Relaxed surfaces of SrLa8Ir5 (C2/m)

Miller indices refer to the conventional cell with roughly a = 22.0 Å, b = 4.3 Å, c = 10.3 Å, beta = 103.7°. A slab's termination, or an adsorbate's site, needn't be the most stable one. Unless it was free, the lattice is the bulk crystal's, which may come from another functional.

A (20-1) slab with O2H added as an adsorbate (HIr20La32O2Sr4), relaxed in RPBE with the first 34 atoms held:
59
Lattice="8.6566 0 0 0 26.6772 0 0 0 24.1306" pbc="T T F"
Sr 0 0.416 6.748
Sr 4.328 0.416 6.748
La 0 9.591 8.029
La 4.328 9.591 8.029
La 2.164 23.114 7.989
La 6.492 23.114 7.989
Ir 2.164 7.736 8.097
Ir 6.492 7.736 8.097
Ir 0 21.215 8.076
Ir 4.328 21.215 8.076
La 0 5.765 8.152
La 4.328 5.765 8.152
La 2.164 19.296 8.19
La 6.492 19.296 8.19
La 2.164 2.491 9.724
La 6.492 2.491 9.724
La 0 15.829 9.724
La 4.328 15.829 9.724
Ir 2.164 5.37 10.105
Ir 6.492 5.37 10.105
Ir 0 18.709 10.105
Ir 4.328 18.709 10.105
Ir 0 10.257 10.815
Ir 4.328 10.257 10.815
La 2.164 12.244 10.757
La 6.492 12.244 10.757
Ir 2.164 23.596 10.815
Ir 6.492 23.596 10.815
La 0 25.583 10.757
La 4.328 25.583 10.757
La 2.164 8.271 10.873
La 6.492 8.271 10.873
La 0 21.609 10.873
La 4.328 21.609 10.873
Ir 2.187 15.056 11.304
Ir 0.001 1.825 11.571
Ir 4.327 1.825 11.571
Ir 6.487 15.141 11.586
La 0.003 4.675 11.919
La 4.327 4.674 11.92
La 6.385 17.945 12.011
La 2.152 17.935 12.071
Ir 6.487 12.918 13.43
La 2.163 1.394 13.502
La 6.492 1.394 13.499
Ir 0 26.105 13.535
Ir 4.328 26.104 13.534
Ir 2.167 12.737 13.556
La 0.287 14.905 13.585
La 4.085 15.114 13.635
La 2.163 24.249 13.603
La 6.493 24.251 13.602
La 4.413 11.002 13.654
La 8.607 10.987 13.655
O 1.978 16.448 13.891
O 5.048 17.389 14.019
H 4.692 17.981 14.7
Sr 6.502 6.949 14.863
Sr 2.173 6.961 14.856
